Relaxed structures from a DFT study of W(NtBu)2(NMe2)2 adsorbed on bare anatase TiO2(101)

They can include metastable forms and reference structures, such as a clean host or a free molecule. Learned potentials proposed many of the starting structures, and made any amorphous part.

A slab (C12H30N4O160Ti80W), relaxed in r2SCAN+rVV10 with the first 60 atoms held:
287
Lattice="15.2732 0 0 -6.3596 12.6643 0 0 0 37" pbc="T T F"
O 1.022 1.132 5
O 8.659 1.132 5
O -1.777 3.665 5
O 5.859 3.665 5
O 3.06 6.198 5
O 10.697 6.198 5
O 0.261 8.731 5
O 7.897 8.731 5
O -2.538 11.264 5
O 5.098 11.264 5
O 3.832 1.424 5.66
O 11.469 1.424 5.66
O 1.033 3.957 5.66
O 8.669 3.957 5.66
O -1.767 6.49 5.66
O 5.87 6.49 5.66
O 3.071 9.023 5.66
O 10.707 9.023 5.66
O 0.272 11.556 5.66
O 7.908 11.556 5.66
Ti 2.092 2.314 5.878
Ti 9.729 2.314 5.878
Ti -0.707 4.847 5.878
Ti 6.929 4.847 5.878
Ti -3.506 7.38 5.878
Ti 4.13 7.38 5.878
Ti 1.331 9.913 5.878
Ti 8.968 9.913 5.878
Ti -1.468 12.445 5.878
Ti 6.168 12.445 5.878
Ti 0.23 0.257 6.408
Ti 7.866 0.257 6.408
O 6.208 1.238 6.402
O 13.845 1.238 6.402
Ti 5.067 2.79 6.408
Ti 12.704 2.79 6.408
O 3.409 3.77 6.402
O 11.046 3.77 6.402
Ti 2.268 5.323 6.408
Ti 9.905 5.323 6.408
O 0.61 6.303 6.402
O 8.247 6.303 6.402
Ti -0.531 7.856 6.408
Ti 7.105 7.856 6.408
O -2.189 8.836 6.402
O 5.447 8.836 6.402
Ti -3.331 10.389 6.408
Ti 4.306 10.389 6.408
O -4.988 11.369 6.402
O 2.648 11.369 6.402
O 1.455 1.611 7.378
O 9.092 1.611 7.378
O -1.344 4.144 7.378
O 6.293 4.144 7.378
O 3.494 6.676 7.378
O 11.13 6.676 7.378
O 0.694 9.209 7.378
O 8.331 9.209 7.378
O -2.105 11.742 7.378
O 5.532 11.742 7.378
O 4.786 2.475 8.444
O 12.415 2.474 8.45
O 1.985 5.009 8.444
O -0.815 7.541 8.449
O -3.616 10.072 8.449
O 4.022 10.072 8.447
O 8.858 12.605 8.447
O 9.615 5 8.467
O 6.823 7.535 8.453
O 1.223 12.602 8.456
Ti 1.114 1.241 9.319
Ti 8.746 1.232 9.307
Ti -1.688 3.773 9.322
Ti 5.964 3.77 9.316
Ti 3.163 6.303 9.319
Ti 10.769 6.282 9.323
Ti 0.36 8.831 9.319
Ti 7.994 8.834 9.323
Ti -2.445 11.366 9.32
Ti 5.196 11.373 9.321
O 2.781 0.265 9.382
O 10.417 0.267 9.387
O -0.018 2.801 9.381
O 7.621 2.795 9.393
O 4.827 5.332 9.385
O 12.453 5.332 9.388
O 2.027 7.865 9.382
O 9.658 7.861 9.389
O -0.776 10.395 9.384
O 6.861 10.399 9.383
O 5.19 0.11 9.916
O 12.825 0.113 9.927
O 2.39 2.647 9.915
O 10.025 2.643 9.936
O -0.411 5.181 9.918
O 7.23 5.173 9.939
O -3.208 7.712 9.922
O 4.433 7.709 9.93
O 1.632 10.242 9.925
O 9.269 10.243 9.921
Ti 4.042 1.659 9.976
Ti 11.681 1.665 9.99
Ti 1.242 4.199 9.977
Ti 8.882 4.183 10.048
Ti -1.563 6.732 9.986
Ti 6.09 6.726 9.995
Ti -4.347 9.252 9.989
Ti 3.288 9.261 9.983
Ti 0.473 11.778 10.012
Ti 8.125 11.79 9.984
O 0.398 0.456 10.842
O 8.033 0.456 10.848
O 5.246 2.981 10.841
O 12.873 2.987 10.845
O 2.442 5.518 10.838
O 7.281 8.049 10.85
O -0.359 8.055 10.847
O -3.148 10.576 10.847
O 4.485 10.58 10.842
O 10.071 5.513 10.862
O 3.772 1.341 11.928
O 0.965 3.887 11.94
O -1.832 6.42 11.949
O 7.848 11.475 11.949
O 11.397 1.356 11.959
O 8.594 3.869 12.009
O 5.812 6.408 11.962
O 3.003 8.954 11.95
O 10.641 8.952 11.955
O 0.198 11.47 11.969
Ti 0.116 0.147 12.802
Ti 7.759 0.146 12.763
Ti 4.978 2.679 12.783
Ti 12.586 2.679 12.815
Ti 2.171 5.206 12.798
Ti 9.754 5.164 12.834
Ti -0.631 7.736 12.802
Ti 7.001 7.731 12.818
Ti -3.438 10.273 12.809
Ti 4.207 10.277 12.805
O 6.615 1.683 12.906
O 14.244 1.691 12.872
O 3.823 4.227 12.862
O 11.44 4.221 12.882
O 8.649 6.747 12.891
O 1.022 6.76 12.866
O -1.78 9.285 12.893
O 5.855 9.284 12.877
O -4.584 11.82 12.857
O 3.063 11.831 12.861
Ti 3.043 0.565 13.444
O 1.379 1.54 13.399
O -1.422 4.075 13.401
O 6.219 4.057 13.446
O 3.43 6.6 13.403
O 11.057 6.604 13.4
O 0.624 9.126 13.439
O 8.263 9.127 13.419
O -2.174 11.661 13.423
O 5.47 11.667 13.396
Ti 10.686 0.565 13.479
O 9.016 1.528 13.465
Ti 0.243 3.109 13.458
Ti -2.571 5.637 13.464
Ti 5.094 5.626 13.487
Ti 9.934 8.149 13.475
Ti 2.298 8.165 13.469
Ti -0.529 10.669 13.548
Ti 7.132 10.689 13.47
Ti 7.873 3.067 13.64
O 4.198 1.879 14.31
O 1.416 4.407 14.332
O -1.384 6.932 14.345
O 3.47 9.468 14.346
O 0.697 11.991 14.325
O 8.297 11.999 14.344
O 11.853 1.883 14.358
O 9.064 4.398 14.403
O 6.271 6.921 14.361
O -4.168 9.46 14.353
O 2.721 0.184 15.378
O 10.429 0.159 15.415
O -0.099 2.754 15.403
O 4.755 5.268 15.434
O 12.371 5.288 15.413
O 2.009 7.765 15.409
O 9.623 7.787 15.426
O 6.798 10.331 15.419
O 7.539 2.745 15.541
O -0.792 10.36 15.508
Ti 0.448 11.748 16.242
O 5.624 0.624 16.295
Ti 3.967 1.587 16.304
O 2.805 3.135 16.325
O 13.234 0.583 16.407
Ti 11.569 1.574 16.395
O 10.421 3.107 16.443
Ti 1.151 4.08 16.369
O 0.003 5.639 16.388
O 7.644 5.632 16.438
Ti -1.634 6.637 16.35
Ti 5.994 6.61 16.403
O 4.861 8.167 16.395
Ti 3.205 9.141 16.382
Ti -4.458 9.185 16.378
O 2.065 10.688 16.398
O 9.688 10.722 16.389
Ti 8.017 11.703 16.372
Ti 8.717 4.027 16.455
O -2.755 8.238 16.454
Ti -0.732 2.048 16.897
Ti 4.111 4.567 16.931
Ti 11.741 4.595 16.92
Ti 1.336 7.084 16.895
Ti 8.984 7.083 16.925
Ti 6.184 9.619 16.923
Ti 3.398 12.136 16.899
Ti -4.269 12.199 16.896
O 8.048 0.406 16.981
O -0.377 8.005 17.045
O 0.343 0.414 17.083
O 12.81 2.939 17.137
O 7.234 7.981 17.148
Ti -1.504 9.618 17.101
Ti 6.852 1.938 17.194
O 5.143 2.92 17.182
O 2.372 5.439 17.168
O 10.02 5.46 17.184
O 4.439 10.494 17.163
O -3.213 10.564 17.152
O 3.152 0.761 17.726
O 10.779 0.679 17.803
O 0.371 3.197 17.786
O 5.186 5.747 17.814
O -2.433 5.775 17.78
O 2.395 8.268 17.793
O 10.03 8.306 17.795
O 7.249 10.817 17.794
O -0.335 11.086 17.825
O 7.965 3.216 17.914
H -5.222 12.565 19.212
N 6.427 0.879 19.251
H 0.613 9.018 19.321
N -1.459 9.493 19.288
H -0.482 7.62 19.449
H 1.882 12.441 19.423
H 8.46 1.536 19.464
H -2.81 7.88 19.515
H -3.555 9.486 19.531
H 4.785 2.14 19.669
C -0.327 8.664 19.744
W -0.985 11.607 19.709
C 7.808 0.716 19.776
H -4.969 10.889 19.786
H 6.374 2.901 19.924
C -2.688 8.916 19.852
H 2.453 1.764 20.043
C 5.798 1.973 20.028
C -5.05 11.935 20.086
N -2.615 12.109 20.105
H -5.942 12.032 20.708
H -0.255 8.706 20.832
H 7.794 0.674 20.867
H -2.643 8.919 20.947
C -3.811 12.419 20.851
C 2.457 1.276 21.019
H 5.755 1.723 21.095
N -0.117 11.302 21.201
H 1.53 1.529 21.538
H 3.297 1.651 21.604
H 1.916 9.741 21.949
H 2.437 11.429 22.018
H -3.715 10.664 22.124
C -3.76 11.749 22.226
C 1.821 10.673 22.507
C 0.354 11.119 22.551
H -0.372 9.078 22.796
H -4.649 12.007 22.805
H -2.878 12.084 22.772
H 7.209 0.553 22.869
H 5.553 0.123 23.32
C -0.488 10.054 23.266
H -1.544 10.323 23.252
C 0.229 12.442 23.319
H 2.202 10.515 23.518
H -0.163 9.968 24.305
H 0.552 12.304 24.352

A slab (C12H30N4O160Ti80W), relaxed in r2SCAN+rVV10 with the first 60 atoms held:
287
Lattice="15.2732 0 0 -6.3596 12.6643 0 0 0 37" pbc="T T F"
O 1.022 1.132 5
O 8.659 1.132 5
O -1.777 3.665 5
O 5.859 3.665 5
O 3.06 6.198 5
O 10.697 6.198 5
O 0.261 8.731 5
O 7.897 8.731 5
O -2.538 11.264 5
O 5.098 11.264 5
O 3.832 1.424 5.66
O 11.469 1.424 5.66
O 1.033 3.957 5.66
O 8.669 3.957 5.66
O -1.767 6.49 5.66
O 5.87 6.49 5.66
O 3.071 9.023 5.66
O 10.707 9.023 5.66
O 0.272 11.556 5.66
O 7.908 11.556 5.66
Ti 2.092 2.314 5.878
Ti 9.729 2.314 5.878
Ti -0.707 4.847 5.878
Ti 6.929 4.847 5.878
Ti -3.506 7.38 5.878
Ti 4.13 7.38 5.878
Ti 1.331 9.913 5.878
Ti 8.968 9.913 5.878
Ti -1.468 12.445 5.878
Ti 6.168 12.445 5.878
Ti 0.23 0.257 6.408
Ti 7.866 0.257 6.408
O 6.208 1.238 6.402
O 13.845 1.238 6.402
Ti 5.067 2.79 6.408
Ti 12.704 2.79 6.408
O 3.409 3.77 6.402
O 11.046 3.77 6.402
Ti 2.268 5.323 6.408
Ti 9.905 5.323 6.408
O 0.61 6.303 6.402
O 8.247 6.303 6.402
Ti -0.531 7.856 6.408
Ti 7.105 7.856 6.408
O -2.189 8.836 6.402
O 5.447 8.836 6.402
Ti -3.331 10.389 6.408
Ti 4.306 10.389 6.408
O -4.988 11.369 6.402
O 2.648 11.369 6.402
O 1.455 1.611 7.378
O 9.092 1.611 7.378
O -1.344 4.144 7.378
O 6.293 4.144 7.378
O 3.494 6.676 7.378
O 11.13 6.676 7.378
O 0.694 9.209 7.378
O 8.331 9.209 7.378
O -2.105 11.742 7.378
O 5.532 11.742 7.378
O 4.784 2.475 8.449
O 12.415 2.474 8.449
O 1.981 5.008 8.447
O -0.817 7.539 8.45
O 6.821 7.537 8.449
O -3.615 10.072 8.446
O 4.022 10.073 8.447
O 8.859 12.604 8.446
O 9.615 5.002 8.463
O 1.222 12.606 8.451
Ti 1.117 1.24 9.32
Ti 8.752 1.239 9.322
Ti -1.687 3.772 9.32
Ti 5.957 3.772 9.32
Ti 3.156 6.303 9.32
Ti 10.774 6.282 9.317
Ti 0.352 8.834 9.322
Ti 7.995 8.832 9.321
Ti -2.443 11.367 9.321
Ti 5.196 11.369 9.32
O 2.784 0.268 9.385
O 10.419 0.266 9.383
O -0.018 2.8 9.384
O 7.619 2.798 9.389
O 4.822 5.333 9.383
O 12.453 5.329 9.389
O 2.022 7.866 9.384
O 9.657 7.858 9.387
O -0.775 10.399 9.386
O 6.86 10.397 9.383
O 5.19 0.112 9.926
O 12.827 0.112 9.922
O 2.39 2.647 9.919
O 10.024 2.644 9.932
O -0.412 5.178 9.922
O 7.227 5.177 9.932
O -3.208 7.709 9.92
O 4.429 7.711 9.926
O 1.63 10.245 9.923
O 9.268 10.241 9.921
Ti 4.045 1.662 9.985
Ti 11.68 1.659 9.987
Ti 1.243 4.198 9.983
Ti 8.873 4.183 10.037
Ti -1.56 6.731 9.991
Ti 6.084 6.729 9.987
Ti -4.346 9.252 9.984
Ti 3.282 9.262 9.983
Ti 0.487 11.795 9.991
Ti 8.126 11.789 9.982
O 0.402 0.45 10.841
O 5.246 2.986 10.847
O 12.873 2.982 10.846
O 2.44 5.516 10.842
O -0.363 8.05 10.846
O 7.278 8.048 10.845
O -3.156 10.576 10.841
O 4.48 10.583 10.844
O 8.036 0.458 10.851
O 10.075 5.509 10.858
O 3.765 1.357 11.944
O 0.963 3.882 11.948
O 2.999 8.95 11.947
O 7.837 11.48 11.946
O 11.388 1.348 11.951
O 8.587 3.869 11.993
O -1.84 6.413 11.958
O 5.806 6.408 11.954
O 10.643 8.941 11.95
O 0.211 11.48 11.958
Ti 0.116 0.14 12.804
Ti 7.755 0.147 12.815
Ti 4.966 2.677 12.801
Ti 12.588 2.673 12.801
Ti 2.158 5.204 12.806
Ti 9.767 5.171 12.807
Ti -0.648 7.731 12.812
Ti 7.001 7.731 12.81
Ti -3.441 10.263 12.806
Ti 4.201 10.271 12.802
O 6.609 1.688 12.897
O 14.247 1.687 12.869
O 3.814 4.221 12.873
O 11.441 4.213 12.89
O 8.65 6.745 12.879
O 1.013 6.755 12.868
O -1.784 9.284 12.878
O 5.851 9.284 12.87
O -4.585 11.817 12.861
O 3.05 11.82 12.87
O 1.38 1.533 13.406
O 9.01 1.531 13.448
O -1.423 4.064 13.411
O 6.214 4.061 13.447
O 3.42 6.601 13.405
O 11.056 6.594 13.419
O 0.618 9.131 13.419
O 8.261 9.127 13.403
O -2.175 11.664 13.39
O 5.458 11.661 13.417
Ti 3.043 0.556 13.454
Ti 10.681 0.555 13.476
Ti 0.243 3.099 13.469
Ti -2.563 5.631 13.488
Ti 5.085 5.632 13.477
Ti 9.934 8.147 13.473
Ti 2.282 8.162 13.464
Ti -0.511 10.696 13.476
Ti 7.131 10.686 13.468
Ti 7.862 3.072 13.615
O 11.864 1.846 14.341
O 4.226 1.853 14.342
O 1.415 4.4 14.343
O -4.172 9.456 14.346
O 3.46 9.457 14.342
O 8.301 11.987 14.341
O 9.056 4.399 14.373
O -1.379 6.925 14.353
O 6.262 6.927 14.35
O 0.653 12.003 14.359
O 2.733 0.172 15.383
O 10.336 0.191 15.42
O -0.083 2.727 15.413
O 4.741 5.277 15.417
O 12.394 5.258 15.438
O 1.956 7.785 15.412
O 9.59 7.796 15.42
O -0.851 10.343 15.423
O 6.802 10.311 15.412
O 7.544 2.729 15.535
Ti 3.964 1.565 16.339
O 13.242 0.564 16.373
Ti 11.587 1.555 16.355
O 2.8 3.115 16.363
O 10.456 3.107 16.368
Ti 1.139 4.083 16.383
Ti 8.774 4.066 16.377
O 0.001 5.64 16.393
O 7.635 5.637 16.407
Ti -1.66 6.612 16.396
Ti 5.983 6.612 16.391
O -2.793 8.173 16.4
O 4.836 8.167 16.389
Ti -4.459 9.147 16.39
Ti 3.185 9.154 16.359
O 2.045 10.715 16.377
O 9.673 10.693 16.383
Ti 0.385 11.711 16.391
Ti 8.015 11.678 16.379
O 5.617 0.59 16.458
Ti -0.719 2.018 16.908
Ti 4.101 4.566 16.906
Ti 11.749 4.556 16.942
Ti 1.317 7.098 16.914
Ti 8.96 7.08 16.915
Ti -1.481 9.629 16.913
Ti 6.162 9.614 16.909
Ti -4.28 12.157 16.881
Ti 3.367 12.153 16.934
O 0.337 0.374 17.126
O 5.158 2.936 17.142
O 12.823 2.904 17.133
O 10.028 5.463 17.13
O -0.419 7.986 17.147
O -3.221 10.518 17.146
O 4.424 10.509 17.122
O 7.987 0.371 17.228
Ti 6.927 2.027 17.227
O 2.366 5.449 17.156
O 7.211 7.977 17.151
O 3.105 0.707 17.745
O 10.816 0.683 17.783
O 0.355 3.2 17.793
O -2.437 5.743 17.813
O 5.179 5.742 17.8
O 2.383 8.293 17.787
O 10.023 8.274 17.799
O -0.401 10.807 17.805
O 7.217 10.809 17.793
O 8.097 3.269 17.865
H 10.74 3.119 18.834
H 2.457 10.509 18.945
H 5.289 0.113 19.235
H 4.367 1.617 19.306
H 5.514 3.771 19.376
N 6.46 1.87 19.494
H 3.542 11.864 19.474
C 5.222 1.087 19.722
C 10.775 3.605 19.811
C 2.813 11.114 19.787
H 11.898 1.087 19.857
H 11.719 4.14 19.947
H 9.949 4.315 19.864
C 6.236 3.246 20.005
H 7.168 3.809 19.985
H 0.402 10.119 20.191
N 1.688 11.751 20.441
H 3.331 10.422 20.465
N 9.43 1.76 20.563
H 5.036 0.948 20.795
W 7.866 0.987 20.768
C 11.821 1.558 20.837
C 10.619 2.509 20.875
H 12.742 2.108 21.044
H 5.851 3.21 21.028
C 0.766 10.767 20.995
H -0.088 11.258 21.459
H 11.705 0.777 21.592
H 1.27 10.147 21.746
C 10.495 3.151 22.257
H 9.641 3.83 22.282
N 7.17 1.185 22.372
H 11.397 3.717 22.497
H 10.35 2.383 23.019
H 4.768 1.701 23.415
H 6.529 3.539 23.486
H 5.227 0.026 23.759
C 6.891 1.419 23.762
C 5.42 1.067 24.019
H 8.187 3.146 23.962
C 7.139 2.889 24.115
H 8.846 0.748 24.414
H 1.267 12.132 24.351
C 7.797 0.515 24.604
H 5.169 1.217 25.071
H 6.882 3.078 25.159
H 7.594 0.656 25.668

The free adsorbate (C12H30N4W), relaxed in r2SCAN+rVV10:
47
C12H30N4W
W 0.286 -0.092 -0.71
C 0.793 -1.648 2.766
C 1.689 -0.613 2.077
C 3.143 -1.098 2.083
C 1.588 0.735 2.8
N 1.267 -0.451 0.714
H 0.845 -2.601 2.238
H -0.244 -1.309 2.762
H 1.108 -1.803 3.801
H 3.787 -0.373 1.582
H 3.501 -1.232 3.106
H 3.226 -2.052 1.558
H 0.556 1.089 2.79
H 2.21 1.479 2.299
H 1.919 0.644 3.837
C -2.629 2.386 0.266
C -2.591 0.854 0.215
C -2.659 0.283 1.634
C -3.77 0.33 -0.614
N -1.371 0.446 -0.422
H -1.78 2.763 0.839
H -2.574 2.801 -0.742
H -3.552 2.733 0.735
H -2.607 -0.806 1.604
H -1.819 0.65 2.226
H -3.589 0.577 2.126
H -3.721 0.723 -1.631
H -4.72 0.632 -0.168
H -3.74 -0.76 -0.664
C 0.52 2.282 -2.562
N 1.198 1.355 -1.676
C 2.619 1.633 -1.596
H -0.549 2.08 -2.583
H 0.671 3.319 -2.23
H 0.908 2.205 -3.587
H 3.102 0.954 -0.897
H 2.795 2.665 -1.259
H 3.1 1.522 -2.577
C -0.932 -2.07 -2.651
N 0.172 -1.743 -1.77
C 1.18 -2.786 -1.762
H -1.694 -1.293 -2.615
H -1.394 -3.023 -2.359
H -0.592 -2.175 -3.691
H 1.98 -2.54 -1.067
H 1.618 -2.921 -2.761
H 0.741 -3.748 -1.462
